Relaxed structures from a DFT study of interstitial Mg at the perfect basal screw dislocation in GaN (P63mc)

They can include metastable forms and reference structures, such as a clean host or a free molecule. Learned potentials proposed many of the starting structures, and made any amorphous part.

The defect in the dipole's cell (Ga288MgN288, charge +1, net moment 1 μB), relaxed in r2SCAN:
577
Lattice="16.6421 -15.5336 1.5917 16.5744 15.5336 -1.592 0 0 12.7345" pbc="T T T"
Ga 10.38 8.047 -0.572
Ga 21.434 8.106 -0.579
N 21.438 10.052 -0.525
Ga 12.223 5.485 -0.414
Ga 17.736 5.513 -0.385
N 12.222 7.431 -0.449
N 17.741 7.459 -0.445
Ga 15.901 8.09 -0.404
N 15.907 10.038 -0.376
Ga 12.233 10.647 -0.422
Ga 17.744 10.682 -0.397
N 15.905 4.863 -0.344
N 17.744 12.63 -0.307
Ga 15.909 13.264 -0.252
N 12.202 2.258 -0.206
Ga 15.886 2.915 -0.199
Ga 17.752 0.33 0.036
N 15.933 -0.32 0.094
N 21.545 -0.303 0.052
Ga 12.233 0.315 0.154
N 3.863 2.278 0.227
Ga 29.761 2.916 0.22
N 17.763 -2.902 0.315
Ga 15.923 -2.272 0.279
N 26.064 2.24 0.349
N 12.242 -2.917 0.367
Ga 21.492 -2.264 0.433
N 10.427 -0.323 0.358
Ga 10.41 -2.266 0.509
N 10.402 -5.49 0.621
Ga 7.608 2.902 0.58
N 7.612 4.851 0.646
Ga 26.061 5.496 0.56
Ga 24.248 2.894 0.701
Ga 23.308 -4.895 0.793
N 24.222 4.837 0.787
Ga 24.206 8.095 0.807
Ga 6.702 -4.839 0.898
N 23.289 -2.955 0.905
N 6.69 -2.888 0.944
N 27.041 -5.545 1.038
Ga 9.446 5.473 0.992
N 9.44 7.422 1.006
N 20.506 7.452 1.02
Ga 20.508 5.504 1.077
Ga 18.666 8.094 1.139
Ga 20.507 10.685 1.088
Ga 4.856 -2.267 1.168
Ga 27.072 -2.308 1.231
N 9.393 2.246 1.241
N 20.477 2.268 1.178
N 13.147 4.851 1.198
N 18.668 4.872 1.203
Ga 14.979 5.499 1.238
N 14.982 7.447 1.188
Ga 13.141 8.073 1.152
N 13.15 10.02 1.175
N 18.67 10.042 1.181
Ga 14.985 10.67 1.222
N 28.899 -2.941 1.296
Mg 23.278 0.276 1.262
Ga 6.643 0.354 1.321
Ga 18.646 2.927 1.323
N 14.992 12.619 1.327
Ga 18.664 13.27 1.293
N 4.839 -0.317 1.401
N 14.963 2.265 1.406
Ga 13.129 2.906 1.374
N 27.158 -0.366 1.487
N 32.557 -0.32 1.518
Ga 1.164 0.331 1.513
Ga 28.936 0.314 1.54
Ga 20.501 0.345 1.557
N 18.704 -0.32 1.659
Ga 14.986 0.319 1.661
N 15.018 -13.261 1.751
Ga 18.683 -12.61 1.772
N 13.169 -0.326 1.757
N 28.838 2.264 1.806
N 18.696 -10.66 1.928
Ga 15.015 -10.03 1.925
N 15.002 -2.914 1.884
Ga 13.165 -2.274 1.932
Ga 18.692 -2.278 1.896
Ga 9.442 0.317 1.943
Ga 4.796 2.929 1.861
Ga 27.002 2.897 1.941
N 13.178 -10.671 1.976
Ga 20.533 -10.023 2.024
N 15.006 -8.081 1.991
Ga 13.166 -7.448 2.044
Ga 18.692 -7.442 2.023
N 18.696 -5.49 2.006
Ga 15.004 -4.863 1.982
N 20.529 -2.898 2.028
N 6.59 2.243 2.045
N 20.531 -8.075 2.13
N 13.167 -5.5 2.054
Ga 20.535 -4.862 2.1
N 9.462 -2.902 2.141
N 26.987 4.845 2.125
N 9.467 -8.088 2.189
Ga 9.472 -4.85 2.225
Ga 6.664 5.487 2.232
N 23.235 2.208 2.309
Ga 24.245 -7.473 2.372
N 24.26 -5.52 2.398
Ga 23.279 5.477 2.416
N 23.274 7.433 2.406
N 7.635 -5.489 2.464
Ga 24.331 -2.382 2.503
Ga 7.64 -2.252 2.526
Ga 26.118 -4.926 2.625
N 24.514 -0.492 2.642
N 10.387 4.844 2.621
Ga 10.376 8.052 2.617
Ga 21.438 8.09 2.596
Ga 21.447 2.904 2.711
N 21.437 4.858 2.66
N 12.217 7.434 2.738
N 17.74 7.456 2.736
N 21.44 10.04 2.656
N 26.147 -2.996 2.772
N 3.925 -2.899 2.76
N 7.69 -0.312 2.753
Ga 10.375 2.9 2.832
N 15.902 4.863 2.838
Ga 12.221 5.487 2.771
Ga 17.734 5.511 2.792
Ga 15.9 8.09 2.779
N 15.905 10.038 2.81
Ga 12.223 10.652 2.764
Ga 17.743 10.681 2.785
Ga 29.8 -2.283 2.917
N 17.714 2.27 2.934
N 17.74 12.63 2.878
Ga 15.903 13.265 2.935
Ga 3.906 0.344 3.046
N 12.203 2.258 2.977
Ga 15.88 2.916 2.978
N 2.085 -0.315 3.079
N 29.825 -0.333 3.122
Ga 26.184 0.272 3.07
Ga 31.64 0.322 3.135
Ga 17.722 0.328 3.202
N 17.766 -13.256 3.345
N 21.531 -0.352 3.316
N 15.91 -0.325 3.265
Ga 12.234 0.314 3.335
Ga 15.936 -12.617 3.357
N 3.864 2.279 3.413
Ga 29.757 2.913 3.406
N 15.937 -10.667 3.507
Ga 17.773 -10.025 3.525
N 12.242 -2.92 3.549
N 17.761 -2.912 3.491
Ga 15.92 -2.275 3.458
N 10.427 -0.323 3.54
N 26.044 2.224 3.529
N 21.463 -10.653 3.619
Ga 12.251 -10.036 3.588
N 12.237 -8.086 3.641
N 17.769 -8.076 3.607
Ga 15.928 -7.446 3.584
N 15.929 -5.496 3.577
Ga 12.241 -4.866 3.649
Ga 17.766 -4.863 3.584
Ga 21.462 -2.332 3.636
Ga 21.464 -7.45 3.737
N 21.469 -5.494 3.719
Ga 10.41 -2.266 3.692
Ga 26.048 5.488 3.745
Ga 10.398 -7.448 3.771
N 10.402 -5.498 3.802
Ga 7.609 2.904 3.764
Ga 24.213 2.86 3.841
N 7.612 4.853 3.83
N 23.303 -8.092 3.942
Ga 23.339 0.006 3.919
Ga 23.311 -4.889 3.971
N 24.211 4.814 3.986
Ga 24.203 8.093 3.981
Ga 6.701 -4.841 4.08
N 6.691 -2.89 4.127
N 23.295 -2.933 4.057
N 27.03 -5.536 4.235
Ga 9.444 5.48 4.177
Ga 20.492 5.517 4.246
N 9.432 7.433 4.193
N 20.501 7.461 4.199
Ga 13.138 8.079 4.337
Ga 18.662 8.098 4.32
Ga 20.507 10.683 4.267
Ga 4.857 -2.266 4.351
Ga 27.042 -2.299 4.407
N 9.394 2.246 4.425
N 20.45 2.265 4.36
N 13.146 4.853 4.382
N 18.658 4.874 4.385
Ga 14.977 5.501 4.421
N 14.978 7.45 4.371
N 13.142 10.029 4.36
N 18.669 10.045 4.363
Ga 14.979 10.674 4.406
N 28.872 -2.933 4.482
Ga 6.645 0.354 4.505
Ga 18.624 2.929 4.496
N 14.975 12.624 4.511
Ga 18.664 13.27 4.475
N 4.842 -0.317 4.585
N 14.964 2.266 4.589
Ga 13.129 2.907 4.558
N 27.083 -0.352 4.661
N 32.548 -0.32 4.71
Ga 1.158 0.331 4.7
Ga 20.406 0.34 4.738
Ga 28.885 0.314 4.72
N 18.622 -0.331 4.816
Ga 14.981 0.318 4.842
N 15.015 -13.262 4.937
N 13.165 -0.326 4.939
Ga 18.685 -12.608 4.959
N 28.817 2.265 4.987
Ga 4.797 2.931 5.044
N 18.698 -10.657 5.113
Ga 15.014 -10.031 5.109
N 15.002 -2.914 5.066
Ga 13.164 -2.274 5.113
Ga 18.675 -2.282 5.077
Ga 9.445 0.318 5.127
Ga 26.982 2.908 5.11
N 13.176 -10.674 5.16
Ga 20.535 -10.017 5.21
N 15.005 -8.082 5.175
Ga 13.165 -7.449 5.226
Ga 18.69 -7.444 5.208
N 13.167 -5.501 5.236
N 18.691 -5.494 5.192
Ga 15.003 -4.863 5.164
N 20.513 -2.922 5.226
N 6.591 2.244 5.228
N 20.534 -8.065 5.318
Ga 20.53 -4.872 5.293
N 9.463 -2.902 5.324
N 26.985 4.853 5.307
N 9.463 -8.093 5.372
Ga 9.472 -4.85 5.405
Ga 6.663 5.491 5.414
Ga 24.239 -7.452 5.562
N 7.635 -5.49 5.644
N 24.244 -5.487 5.594
N 24.318 -0.403 5.592
N 23.157 2.287 5.575
Ga 23.267 5.506 5.587
N 23.268 7.454 5.584
Ga 7.641 -2.252 5.709
Ga 24.266 -2.34 5.695
Ga 26.097 -4.892 5.811
N 10.387 4.846 5.803
N 21.416 4.9 5.843
Ga 10.371 8.07 5.8
Ga 21.431 8.101 5.777
N 21.439 10.049 5.839
N 3.925 -2.9 5.941
N 7.693 -0.312 5.936
Ga 21.349 2.974 5.902
N 12.211 7.442 5.92
N 17.739 7.461 5.919
Ga 12.213 10.666 5.948
N 26.091 -2.942 5.957
Ga 10.376 2.902 6.016
N 15.9 4.864 6.021
Ga 12.219 5.492 5.954
Ga 17.73 5.515 5.976
Ga 15.898 8.093 5.961
N 15.905 10.041 5.99
Ga 17.741 10.684 5.966
Ga 29.781 -2.277 6.099
N 17.713 2.273 6.125
N 17.738 12.633 6.058
Ga 15.902 13.267 6.113
Ga 3.907 0.344 6.229
Ga 26.069 0.324 6.208
N 12.204 2.259 6.162
Ga 15.877 2.917 6.164
N 2.086 -0.315 6.261
N 29.782 -0.327 6.304
Ga 31.613 0.322 6.318
N 21.254 -0.348 6.393
Ga 17.704 0.328 6.388
Ga 22.943 0.53 6.421
N 17.764 -13.256 6.529
Ga 15.933 -12.618 6.542
N 15.896 -0.324 6.453
Ga 12.236 0.315 6.521
Ga 15.914 -2.274 6.644
N 3.864 2.279 6.595
Ga 29.745 2.912 6.584
N 15.936 -10.668 6.691
Ga 17.772 -10.025 6.71
N 12.244 -2.917 6.733
N 17.755 -2.909 6.679
N 10.429 -0.323 6.725
N 25.994 2.258 6.698
N 21.464 -10.652 6.802
Ga 12.25 -10.033 6.768
N 12.236 -8.084 6.824
N 17.767 -8.075 6.793
Ga 15.926 -7.445 6.768
N 15.926 -5.495 6.762
Ga 12.242 -4.863 6.832
Ga 17.762 -4.861 6.769
Ga 21.442 -2.28 6.824
Ga 10.399 -7.439 6.948
Ga 21.469 -7.434 6.926
N 21.479 -5.47 6.914
Ga 10.412 -2.265 6.875
Ga 7.61 2.905 6.947
Ga 26.06 5.525 6.921
N 10.402 -5.492 6.983
N 7.612 4.854 7.011
N 23.301 -8.087 7.124
Ga 24.211 2.987 7.065
Ga 23.312 -4.828 7.177
N 24.215 4.906 7.161
Ga 24.202 8.103 7.163
Ga 6.702 -4.84 7.26
N 6.692 -2.888 7.309
N 23.296 -2.828 7.291
N 27.017 -5.511 7.415
Ga 9.443 5.482 7.358
Ga 20.481 5.545 7.441
N 9.431 7.435 7.371
N 20.498 7.481 7.386
Ga 4.858 -2.266 7.533
Ga 13.138 8.082 7.517
Ga 18.657 8.106 7.504
N 13.144 10.032 7.535
N 18.666 10.051 7.546
Ga 20.506 10.687 7.451
Ga 27.006 -2.276 7.593
N 9.394 2.246 7.608
N 20.445 2.289 7.575
N 13.146 4.855 7.564
N 18.654 4.882 7.57
Ga 14.978 5.503 7.606
N 14.979 7.452 7.554
Ga 14.981 10.676 7.587
N 28.842 -2.913 7.666
Ga 6.646 0.354 7.688
Ga 13.13 2.908 7.743
Ga 18.612 2.939 7.694
N 14.979 12.626 7.689
Ga 18.664 13.271 7.656
N 4.843 -0.317 7.767
N 26.954 -0.318 7.827
N 14.966 2.268 7.778
N 32.545 -0.318 7.881
Ga 1.156 0.331 7.878
Ga 28.825 0.315 7.895
N 18.594 -0.328 8.021
Ga 14.985 0.321 8.037
Ga 20.355 0.356 7.956
N 15.003 -13.262 8.119
Ga 18.684 -12.608 8.142
N 13.168 -0.324 8.128
N 28.8 2.265 8.163
Ga 4.797 2.93 8.226
N 13.173 -10.674 8.342
N 18.698 -10.657 8.297
Ga 15.011 -10.031 8.292
Ga 15.003 -4.861 8.349
N 15.002 -2.911 8.254
Ga 13.164 -2.272 8.299
Ga 18.663 -2.278 8.268
Ga 9.445 0.317 8.311
Ga 26.977 2.92 8.287
Ga 20.534 -10.016 8.391
N 15.003 -8.081 8.358
Ga 13.164 -7.445 8.409
Ga 18.691 -7.439 8.392
N 13.166 -5.498 8.42
N 18.692 -5.486 8.376
N 20.511 -2.891 8.418
N 6.591 2.244 8.411
N 20.532 -8.065 8.496
Ga 20.528 -4.853 8.482
N 9.464 -2.899 8.507
N 26.983 4.865 8.481
N 9.468 -8.066 8.554
Ga 9.472 -4.846 8.588
Ga 6.663 5.489 8.595
Ga 24.238 -7.448 8.741
N 23.208 2.472 8.745
N 7.634 -5.482 8.827
N 24.244 -5.484 8.77
Ga 23.009 0.567 8.778
Ga 23.268 5.534 8.783
N 23.268 7.475 8.773
Ga 7.641 -2.251 8.892
Ga 26.089 -4.872 8.999
Ga 24.268 -2.251 9.002
N 10.388 4.845 8.983
N 21.416 4.932 9.029
Ga 10.375 8.064 8.976
Ga 21.429 8.109 8.968
N 21.436 10.055 9.025
N 3.925 -2.897 9.124
N 7.693 -0.311 9.119
Ga 21.359 3.011 9.107
Ga 12.221 5.491 9.137
N 12.216 7.44 9.101
N 17.741 7.463 9.105
Ga 15.899 8.093 9.145
Ga 12.224 10.66 9.129
N 26.085 -2.915 9.157
Ga 10.376 2.901 9.198
N 15.903 4.866 9.206
Ga 17.733 5.518 9.167
N 15.906 10.041 9.171
Ga 17.742 10.686 9.151
N 17.741 12.634 9.24
Ga 29.785 -2.272 9.275
N 12.204 2.259 9.345
N 17.715 2.279 9.322
Ga 15.905 13.267 9.293
N 2.085 -0.314 9.439
Ga 3.906 0.344 9.41
Ga 15.88 2.919 9.354
N 29.782 -0.321 9.454
Ga 26.149 0.348 9.525
Ga 31.615 0.324 9.484
N 21.426 -0.28 9.576
N 24.37 -0.348 9.617
Ga 17.719 0.335 9.605
N 17.76 -13.256 9.71
Ga 15.93 -12.616 9.721
N 15.908 -0.32 9.65
Ga 12.237 0.315 9.707
Ga 15.915 -2.27 9.833
N 3.863 2.278 9.777
Ga 29.744 2.914 9.763
N 15.935 -10.667 9.872
Ga 12.25 -10.028 9.95
Ga 17.771 -10.023 9.892
N 15.927 -5.494 9.946
N 12.244 -2.914 9.918
N 17.754 -2.904 9.872
N 10.43 -0.322 9.91
N 26.048 2.291 9.899
N 21.463 -10.652 9.983
N 12.237 -8.08 10.007
N 17.767 -8.073 9.975
Ga 15.926 -7.444 9.951
Ga 12.243 -4.859 10.016
Ga 17.762 -4.857 9.957
Ga 21.471 -2.263 10.002
Ga 10.403 -7.429 10.134
Ga 21.463 -7.443 10.107
N 21.468 -5.488 10.091
Ga 10.411 -2.265 10.059
Ga 7.609 2.903 10.129
Ga 26.074 5.529 10.11
N 10.403 -5.484 10.168
N 7.612 4.852 10.194
N 23.301 -8.09 10.302
Ga 24.262 3.011 10.255
Ga 23.304 -4.866 10.358
Ga 6.701 -4.838 10.446
N 24.229 4.924 10.351
Ga 24.206 8.105 10.353
N 6.691 -2.886 10.493
N 23.274 -2.913 10.492
Ga 9.445 5.476 10.54
N 27.029 -5.52 10.582
Ga 20.494 5.536 10.642
N 9.439 7.427 10.552
N 20.502 7.475 10.579
Ga 20.506 10.688 10.638
Ga 4.856 -2.266 10.717
N 20.465 2.285 10.747
N 13.148 4.853 10.747
N 14.983 7.449 10.738
Ga 13.142 8.076 10.7
Ga 18.66 8.104 10.692
N 13.151 10.023 10.717
N 18.667 10.05 10.73
N 28.877 -2.925 10.847
Ga 27.05 -2.277 10.791
N 9.393 2.245 10.79
N 18.665 4.88 10.758
Ga 14.98 5.501 10.79
Ga 14.987 10.672 10.771
Ga 18.663 13.271 10.841
Ga 6.644 0.354 10.872
Ga 13.13 2.907 10.927
Ga 18.636 2.933 10.885
N 14.996 12.62 10.873
N 4.841 -0.316 10.951
N 27.111 -0.332 11.041
N 14.965 2.268 10.963
N 32.547 -0.317 11.054
Ga 1.158 0.331 11.057
Ga 28.91 0.32 11.092
N 18.69 -0.313 11.203
Ga 14.988 0.322 11.225
Ga 20.501 0.354 11.17
N 15.003 -13.261 11.297
Ga 18.683 -12.609 11.323
N 13.171 -0.324 11.314
Ga 23.492 0.37 11.325
N 15.002 -2.911 11.44
Ga 18.685 -2.267 11.449
N 28.834 2.27 11.356
Ga 4.796 2.928 11.41
N 13.172 -10.672 11.522
N 18.696 -10.659 11.478
Ga 15.012 -10.03 11.474
N 15.004 -8.081 11.542
Ga 15.003 -4.86 11.534
Ga 13.164 -2.272 11.485
Ga 9.443 0.317 11.494
Ga 27.007 2.914 11.494
Ga 20.532 -10.022 11.574
Ga 13.165 -7.445 11.594
Ga 18.692 -7.439 11.575
N 13.167 -5.497 11.605
N 18.694 -5.486 11.559
N 20.521 -2.89 11.587
N 6.591 2.244 11.594
N 9.473 -8.063 11.738
N 20.53 -8.074 11.679
Ga 20.532 -4.852 11.658
N 9.463 -2.899 11.692
N 26.991 4.86 11.672
Ga 9.473 -4.846 11.775
N 23.275 2.248 11.82
Ga 6.663 5.483 11.779
Ga 24.243 -7.466 11.922
N 24.258 -5.512 11.948
N 7.635 -5.481 12.014
Ga 23.282 5.522 11.974
N 23.271 7.464 11.961
Ga 7.64 -2.252 12.077
Ga 24.321 -2.337 12.141
Ga 26.112 -4.91 12.179
N 10.388 4.843 12.168
N 21.451 4.865 12.208
N 26.142 -2.978 12.333
N 3.924 -2.896 12.309
N 7.69 -0.311 12.304
Ga 21.437 2.92 12.264
Ga 10.374 2.899 12.381
Ga 29.806 -2.28 12.462
N 17.721 2.272 12.5
N 24.494 -0.486 12.555
N 2.083 -0.313 12.624
Ga 3.905 0.343 12.594
N 29.834 -0.33 12.655
Ga 26.206 0.281 12.695
Ga 31.647 0.324 12.676
N 17.761 -13.256 12.892
Ga 15.931 -12.616 12.902
N 15.934 -10.667 13.055
Ga 12.256 -10.031 13.137
Ga 17.772 -10.025 13.075
Ga 15.928 -7.444 13.134
N 15.93 -5.494 13.128
Ga 17.766 -4.856 13.137
N 21.462 -10.656 13.168
N 12.239 -8.082 13.192
N 17.768 -8.075 13.158
Ga 12.242 -4.863 13.201
Ga 21.462 -7.453 13.287
Ga 10.402 -7.437 13.324
N 21.467 -5.499 13.268
N 23.301 -8.097 13.487
